Relaxed crystal structures

MnS2 (P21/c), relaxed in r2SCAN:
{"group": "P2_1/c", "cell": {"a": 5.602, "b": 5.53, "c": 5.636, "beta": 111.47}, "sites": [["Mn", "4e", 0.2755, 0.002, 0.2868], ["S", "4e", 0.3462, 0.367, 0.1714], ["S", "4e", 0.1513, 0.6253, 0.3671]]}

Mn3S4 (I41/amd), relaxed in r2SCAN:
{"group": "I4_1/amd", "origin": 2, "cell": {"a": 6.92, "c": 11.117}, "sites": [["Mn", "4a", 0, 0.75, 0.125], ["Mn", "8d", 0, 0, 0.5], ["S", "16h", 0, 0.4826, 0.2598]]}

MnS (F-43m), relaxed in r2SCANh:
{"group": "F-43m", "cell": {"a": 5.585}, "sites": [["Mn", "4a", 0, 0, 0], ["S", "4c", 0.25, 0.25, 0.25]]}

Mn3S4 (Cmmm), relaxed in r2SCAN:
{"group": "Cmmm", "cell": {"a": 7.208, "b": 9.986, "c": 3.515}, "sites": [["Mn", "2a", 0, 0, 0], ["Mn", "4f", 0.25, 0.25, 0.5], ["S", "4h", 0.2278, 0, 0.5], ["S", "4i", 0, 0.247, 0]]}

Mn3S4 (C2/m), relaxed in r2SCAN:
{"group": "C2/m", "cell": {"a": 7.211, "b": 9.994, "c": 3.513, "beta": 91.07}, "sites": [["Mn", "2a", 0, 0, 0], ["Mn", "4f", 0.25, 0.25, 0.5], ["S", "4g", 0, 0.2473, 0], ["S", "4i", 0.2274, 0, 0.4918]]}
